Relaxed structures: P63/mmc BaAgSb(0001) on R-3c Al2O3(0001)

2 cells of BaAgSb(0001) on 2 of Al2O3(0001), with [2-1-10] along [1-210]; the film is strained by −2.0% and −2.0% in the plane and +1.8% along its normal. The learned potential PET-MAD placed the film on the substrate, for up to three pairs of terminations. DFT then relaxed up to 6 Å on each side of the interface, with the rest of the substrate held and the rest of the film rigid, and the same atoms of each slab alone.

The interface (10 Ag, 32 Al, 10 Ba, 48 O and 10 Sb atoms), relaxed in r2SCAN+rVV10:
110
Lattice="4.7491 0 0 0 8.2256 0 0 0 53.76" pbc="T T F"
Al 0.001 2.742 6.826
Al 2.375 6.855 6.826
O 3.249 0.062 7.019
O 0.804 1.268 7.019
O 3.071 2.781 7.018
O 0.875 4.175 7.019
O 3.178 5.381 7.019
O 0.697 6.894 7.018
Al 2.375 1.37 7.901
Al 0 5.483 7.901
Al 0 0 8.165
Al 2.375 4.112 8.165
O 1.637 0.089 9.166
O 3.853 1.371 9.166
O 1.634 2.649 9.165
O 4.012 4.202 9.166
O 1.478 5.484 9.166
O 4.009 6.762 9.165
Al 0 2.741 10.04
Al 2.375 6.854 10.04
Al 2.374 1.371 10.497
Al 0 5.484 10.497
O 0.727 1.482 11.343
O 3.295 2.742 11.343
O 0.727 4.001 11.343
O 3.102 5.595 11.343
O 0.92 6.855 11.343
O 3.102 8.114 11.343
Al 0 0 12.181
Al 2.375 4.113 12.181
Al 0 2.742 12.663
Al 2.375 6.855 12.663
O 1.454 0 13.501
O 4.022 1.26 13.501
O 1.647 2.853 13.501
O 3.829 4.113 13.501
O 1.647 5.372 13.501
O 4.022 6.966 13.501
Al 2.375 1.371 14.339
Al 0 5.484 14.339
Al 0 0 14.822
Al 2.375 4.113 14.822
O 3.102 0.111 15.66
O 0.92 1.371 15.66
O 3.102 2.631 15.66
O 0.727 4.224 15.66
O 3.295 5.484 15.66
O 0.727 6.743 15.66
Al 0 2.742 16.498
Al 2.375 6.855 16.498
Al 2.375 1.371 16.981
Al 0 5.484 16.981
O 4.022 1.482 17.819
O 1.454 2.742 17.819
O 4.022 4.001 17.819
O 1.647 5.595 17.819
O 3.829 6.855 17.819
O 1.647 8.114 17.819
Al 2.393 4.141 18.702
Al 4.728 8.197 18.7
Al 0.01 2.739 19.009
Al 2.361 6.863 19.183
O 3.279 0.021 19.976
O 3.222 2.817 20.034
O 3.088 5.372 19.983
O 0.707 6.982 20.015
O 0.728 1.361 20.057
O 0.86 4.054 20.056
Al 2.395 1.31 21.009
Al 4.716 5.563 21.14
Al 2.373 4.221 21.341
Al 0.004 8.185 21.377
Al 4.748 2.779 21.539
O 3.905 1.365 22.123
O 1.66 2.719 22.056
O 3.957 4.197 22.136
O 1.606 0.086 22.2
O 1.503 5.513 22.164
O 3.951 6.839 22.186
Al 2.349 6.847 22.936
Ba 2.453 1.934 24.328
Sb 2.428 7.013 25.691
Ag 0.06 0.16 26.14
Ag 2.439 4.397 26.384
Sb 0.065 2.951 26.586
Ba 0.06 5.759 28.478
Ba 2.436 1.529 28.589
Sb 0.061 0.206 30.868
Ag 0.061 2.948 30.868
Sb 2.435 4.319 30.868
Ag 2.435 7.061 30.868
Ba 2.435 1.577 33.212
Ba 0.061 5.69 33.212
Ag 0.061 0.206 35.556
Sb 0.061 2.948 35.556
Ag 2.435 4.319 35.556
Sb 2.435 7.061 35.556
Ba 2.435 1.577 37.901
Ba 0.061 5.69 37.901
Sb 0.061 0.206 40.245
Ag 0.061 2.948 40.245
Sb 2.435 4.319 40.245
Ag 2.435 7.061 40.245
Ba 2.433 1.528 42.612
Ba 0.058 5.727 42.576
Sb 0.061 2.945 44.776
Ag 2.436 4.276 44.783
Ag 0.059 0.265 45.067
Sb 2.434 7.072 45.118
Ba 0.058 5.513 46.916

The strained slab of P63/mmc BaAgSb(0001) alone (10 Ag, 10 Ba and 10 Sb atoms), relaxed in r2SCAN+rVV10:
30
Lattice="4.7491 0 0 0 8.2256 0 0 0 35.84" pbc="T T F"
Ba 2.44 1.388 6.601
Sb 0.066 2.942 8.363
Ag 2.441 4.328 8.415
Ag 0.067 0.139 8.675
Sb 2.441 7.017 8.67
Ba 2.441 1.571 10.914
Ba 0.067 5.621 10.867
Sb 0.067 0.174 13.231
Ag 0.067 2.916 13.231
Sb 2.442 4.287 13.231
Ag 2.442 7.028 13.231
Ba 2.442 1.545 15.575
Ba 0.067 5.657 15.575
Ag 0.067 0.174 17.919
Sb 0.067 2.916 17.919
Ag 2.442 4.287 17.919
Sb 2.442 7.028 17.919
Ba 2.442 1.545 20.264
Ba 0.067 5.657 20.264
Sb 0.067 0.174 22.608
Ag 0.067 2.916 22.608
Sb 2.442 4.287 22.608
Ag 2.442 7.028 22.608
Ba 0.065 5.694 24.939
Ba 2.44 1.495 24.975
Sb 0.068 2.913 27.139
Ag 2.443 4.243 27.146
Ag 0.066 0.233 27.43
Sb 2.441 7.039 27.481
Ba 0.065 5.48 29.279
